Relaxed crystal structures

Cd2MnS3 (Cm), relaxed in r2SCAN:
{"group": "Cm", "cell": {"a": 15.1, "b": 4.083, "c": 9.72, "beta": 105.23}, "sites": [["Cd", "2a", 0, 0, 0], ["Cd", "2a", 0.0569, 0, 0.6052], ["Cd", "2a", 0.3316, 0, 0.6628], ["Cd", "2a", 0.6688, 0, 0.3255], ["Mn", "2a", 0.3885, 0, 0.2676], ["Mn", "2a", 0.7253, 0, 0.9408], ["S", "2a", 0.209, 0, 0.7996], ["S", "2a", 0.2699, 0, 0.3942], ["S", "2a", 0.537, 0, 0.4432], ["S", "2a", 0.6023, 0, 0.0582], ["S", "2a", 0.871, 0, 0.1257], ["S", "2a", 0.9308, 0, 0.7335]]}

Mg2MnGa3 (R-3m), relaxed in r2SCAN:
{"group": "R-3m", "cell": {"a": 5.413, "c": 11.999}, "sites": [["Mg", "6c", 0, 0, 0.371], ["Mn", "3a", 0, 0, 0], ["Ga", "9d", 0.5, 0, 0.5]]}
